Relaxed structures: P63/m LaBr3(10-11) on Pbca PdSe2(001)

2 cells of LaBr3(10-11) on 4 of PdSe2(001), with [1-210] along [110]; the film is strained by +3.9% and −0.2% in the plane and −1.1% along its normal. The learned potential PET-MAD placed the film on the substrate, for up to three pairs of terminations. DFT then relaxed up to 6 Å on each side of the interface, with the rest of the substrate held and the rest of the film rigid, and the same atoms of each slab alone.

The interface (60 Br, 20 La, 48 Pd and 96 Se atoms), relaxed in r2SCAN+rVV10:
224
Lattice="5.7768 5.9009 0 -11.5535 11.8019 0 0 0 56" pbc="T T F"
Se -0.633 5.23 7.407
Se -2.249 8.18 7.406
Se 3.528 8.18 7.406
Se -6.409 11.131 7.407
Se -0.633 11.131 7.407
Se -8.025 14.081 7.406
Se -2.249 14.081 7.406
Se -6.409 17.032 7.407
Pd -0.022 2.988 8.196
Pd -2.861 5.937 8.192
Pd 2.916 5.937 8.192
Pd -5.799 8.889 8.196
Pd -0.022 8.889 8.196
Pd -8.638 11.837 8.192
Pd -2.861 11.837 8.192
Pd -5.799 14.79 8.196
Se 0.643 0.716 8.851
Se -3.524 3.667 8.852
Se 2.252 3.667 8.852
Se -5.134 6.617 8.851
Se 0.643 6.617 8.851
Se -9.301 9.568 8.852
Se -3.524 9.568 8.852
Se -5.134 12.518 8.851
Se -0.642 3.641 11.219
Se -2.246 6.592 11.218
Se 3.531 6.592 11.218
Se -6.419 9.542 11.219
Se -0.642 9.542 11.219
Se -8.023 12.493 11.218
Se -2.246 12.493 11.218
Se -6.419 15.443 11.219
Pd 0 0 11.923
Pd -2.888 2.95 11.923
Pd 2.888 2.95 11.923
Pd -5.777 5.901 11.923
Pd 0 5.901 11.923
Pd -8.665 8.851 11.923
Pd -2.888 8.851 11.923
Pd -5.777 11.802 11.923
Se 0.646 2.25 12.644
Se -3.534 5.2 12.644
Se 2.242 5.2 12.644
Se -5.131 8.151 12.644
Se 0.646 8.151 12.644
Se -9.311 11.101 12.644
Se -3.535 11.101 12.644
Se -5.131 14.052 12.644
Se -0.646 5.2 15.073
Se -2.242 8.151 15.073
Se 3.534 8.151 15.073
Se -6.423 11.101 15.073
Se -0.646 11.101 15.073
Se -8.019 14.052 15.073
Se -2.242 14.052 15.073
Se -6.423 17.002 15.073
Pd 0 2.95 15.795
Pd -2.888 5.901 15.795
Pd 2.888 5.901 15.795
Pd -5.777 8.851 15.795
Pd 0 8.851 15.795
Pd -8.665 11.802 15.795
Pd -2.888 11.802 15.795
Pd -5.777 14.752 15.795
Se 0.646 0.701 16.517
Se -3.534 3.651 16.517
Se 2.242 3.651 16.517
Se -5.131 6.602 16.517
Se 0.646 6.601 16.517
Se -9.311 9.552 16.517
Se -3.534 9.552 16.517
Se -5.131 12.502 16.517
Se -0.646 3.651 18.946
Se -2.242 6.601 18.946
Se 3.534 6.601 18.946
Se -6.423 9.552 18.946
Se -0.646 9.552 18.946
Se -8.019 12.502 18.946
Se -2.242 12.502 18.946
Se -6.423 15.453 18.946
Pd 0 0 19.667
Pd -2.888 2.95 19.667
Pd 2.888 2.95 19.667
Pd -5.777 5.901 19.667
Pd 0 5.901 19.667
Pd -8.665 8.851 19.667
Pd -2.888 8.851 19.667
Pd -5.777 11.802 19.667
Se 0.646 2.25 20.389
Se -3.534 5.2 20.389
Se 2.242 5.2 20.389
Se -5.131 8.151 20.389
Se 0.646 8.151 20.389
Se -9.311 11.101 20.389
Se -3.535 11.101 20.389
Se -5.131 14.052 20.389
Se -0.646 5.2 22.818
Se -2.242 8.151 22.818
Se 3.534 8.151 22.818
Se -6.423 11.101 22.818
Se -0.646 11.101 22.818
Se -8.019 14.052 22.818
Se -2.242 14.052 22.818
Se -6.423 17.002 22.818
Pd 0 2.95 23.54
Pd -2.888 5.901 23.54
Pd 2.888 5.901 23.54
Pd -5.777 8.851 23.54
Pd 0 8.851 23.54
Pd -8.665 11.802 23.54
Pd -2.888 11.802 23.54
Pd -5.777 14.752 23.54
Se 0.646 0.7 24.251
Se -3.537 3.652 24.251
Se 2.241 3.652 24.252
Se -5.132 6.601 24.262
Se 0.644 6.601 24.254
Se -9.309 9.548 24.254
Se -3.533 9.551 24.26
Se -5.127 12.501 24.255
Se -0.676 3.696 26.599
Se 3.51 6.637 26.618
Se -7.985 12.518 26.565
Se -6.411 15.459 26.593
Se -2.225 6.617 26.68
Se -6.442 9.585 26.691
Se -0.625 9.563 26.674
Se -2.26 12.528 26.722
Pd 0.017 0.027 27.199
Pd 2.874 2.982 27.208
Pd -2.905 2.98 27.345
Pd 0.03 5.929 27.333
Pd -2.902 8.867 27.304
Pd -5.775 5.934 27.352
Pd -8.689 8.896 27.391
Pd -5.763 11.84 27.364
Se 0.644 2.251 27.942
Se -9.309 11.166 28.019
Se -3.536 5.224 28.113
Se 2.258 5.203 28.059
Se -5.124 8.178 28.098
Se 0.663 8.156 28.125
Se -3.549 11.068 28.105
Se -5.176 14.11 28.143
Br -8.624 14.215 30.42
Br -0.285 11.302 30.454
Br -0.792 4.223 30.596
Br -3.451 13.267 30.814
Br -1.768 8.027 30.941
Br -10.143 11.051 31.335
La -3.311 5.596 31.716
La -6.042 14.512 31.798
La 0.368 1.94 32.318
La -2.581 10.71 32.334
Br 3.931 5.371 32.479
Br -4.814 8.291 32.509
Br -5.444 11.774 33.232
Br -2.54 2.922 33.253
Br 0.216 10.633 33.76
Br -8.416 13.663 33.776
Br 0.73 4.487 34.009
Br -2.153 13.281 34.069
Br -2.288 6.373 34.444
Br -5.143 15.237 34.546
Br -0.064 1.035 35.218
Br -2.972 9.851 35.237
La 3.598 4.406 35.393
La -5.076 7.33 35.399
La -1.458 3.651 36.051
La -4.346 12.502 36.051
Br 2.246 7.029 36.214
Br -6.419 9.979 36.214
Br -4.229 4.671 36.986
Br -7.118 13.523 36.986
Br 1.394 3.588 37.41
Br -1.494 12.439 37.41
Br -0.962 6.204 37.772
Br -3.85 15.055 37.772
Br 4.659 5.116 38.196
Br -4.006 8.066 38.196
Br -1.81 2.763 38.969
Br -4.698 11.614 38.969
La 1.893 6.138 39.131
La -6.772 9.088 39.131
La -3.188 5.418 39.787
La -6.076 14.27 39.787
Br 0.516 8.796 39.95
Br -8.149 11.747 39.95
Br 2.706 3.488 40.722
Br -5.96 6.439 40.722
Br -0.336 5.355 41.146
Br -3.225 14.207 41.146
Br -2.692 7.971 41.508
Br -5.581 16.823 41.508
Br 2.929 6.883 41.931
Br -5.736 9.834 41.931
Br -3.54 4.53 42.705
Br -6.428 13.382 42.705
La 0.163 7.905 42.867
La -8.502 10.855 42.867
La 3.774 4.206 43.511
La -4.891 7.156 43.511
Br -1.224 10.542 43.701
Br -9.889 13.492 43.701
Br 0.967 5.182 44.4
Br -7.698 8.133 44.4
Br -2.017 7.136 44.959
Br -4.905 15.987 44.959
Br 4.256 6.799 45.17
Br -4.409 9.749 45.17
Br 1.228 8.656 45.625
Br -7.437 11.606 45.625
Br -5.241 6.23 46.403
Br -8.129 15.082 46.403
La -1.671 9.718 46.651
La -10.336 12.668 46.651
La 1.932 5.998 47.103
La -6.733 8.949 47.103
Br 0.322 3.569 47.893
Br -2.566 12.421 47.893
Br -0.341 7.641 48.498
Br -9.006 10.591 48.498
Br 4.529 6.189 48.601
Br -4.136 9.139 48.601

The strained slab of P63/m LaBr3(10-11) alone (60 Br and 20 La atoms), relaxed in r2SCAN+rVV10:
80
Lattice="5.7768 5.9009 0 -11.5535 11.8019 0 0 0 32" pbc="T T F"
Br -0.051 11.308 6.889
Br -8.711 14.258 6.888
Br -0.953 3.961 7.008
Br -3.84 12.815 7.005
Br -1.598 7.999 7.65
Br -10.255 10.95 7.658
La -3.251 5.584 8.352
La -6.136 14.435 8.351
La 0.36 1.869 8.818
La -2.529 10.722 8.817
Br 3.917 5.364 9.052
Br -4.75 8.314 9.054
Br -2.555 2.93 9.851
Br -5.444 11.78 9.851
Br 0.219 10.684 10.305
Br -8.444 13.635 10.304
Br 0.711 4.458 10.505
Br -2.178 13.31 10.505
Br -2.281 6.399 11.06
Br -5.17 15.25 11.061
Br -0.077 1.039 11.764
Br -2.966 9.89 11.763
La 3.578 4.426 11.939
La -5.087 7.376 11.939
La -1.469 3.676 12.595
La -4.358 12.528 12.595
Br 2.235 7.054 12.758
Br -6.431 10.005 12.758
Br -4.241 4.697 13.53
Br -7.129 13.548 13.53
Br 1.383 3.613 13.954
Br -1.506 12.464 13.954
Br -0.974 6.229 14.316
Br -3.862 15.081 14.316
Br 4.647 5.141 14.74
Br -4.018 8.092 14.74
Br -1.821 2.788 15.513
Br -4.71 11.64 15.513
La 1.881 6.163 15.675
La -6.784 9.113 15.675
La -3.199 5.444 16.331
La -6.088 14.295 16.331
Br 0.504 8.822 16.494
Br -8.161 11.772 16.494
Br 2.694 3.514 17.266
Br -5.971 6.464 17.266
Br -0.348 5.38 17.69
Br -3.236 14.232 17.69
Br -2.704 7.997 18.052
Br -5.592 16.848 18.052
Br 2.917 6.909 18.475
Br -5.748 9.859 18.475
Br -3.551 4.556 19.249
Br -6.44 13.407 19.249
La 0.151 7.93 19.411
La -8.514 10.881 19.411
La 3.762 4.231 20.055
La -4.903 7.182 20.055
Br 1.653 1.716 20.245
Br -1.236 10.567 20.245
Br 0.955 5.208 20.944
Br -7.71 8.158 20.944
Br -2.028 7.161 21.503
Br -4.917 16.012 21.503
Br 4.244 6.824 21.714
Br -4.421 9.774 21.714
Br 1.216 8.681 22.169
Br -7.449 11.632 22.169
Br -5.252 6.256 22.947
Br -8.141 15.107 22.947
La -1.683 9.743 23.195
La -10.348 12.694 23.195
La 1.92 6.023 23.647
La -6.745 8.974 23.647
Br 0.311 3.595 24.437
Br -2.578 12.446 24.437
Br -0.352 7.666 25.042
Br -9.018 10.617 25.042
Br 4.518 6.214 25.145
Br -4.147 9.165 25.145
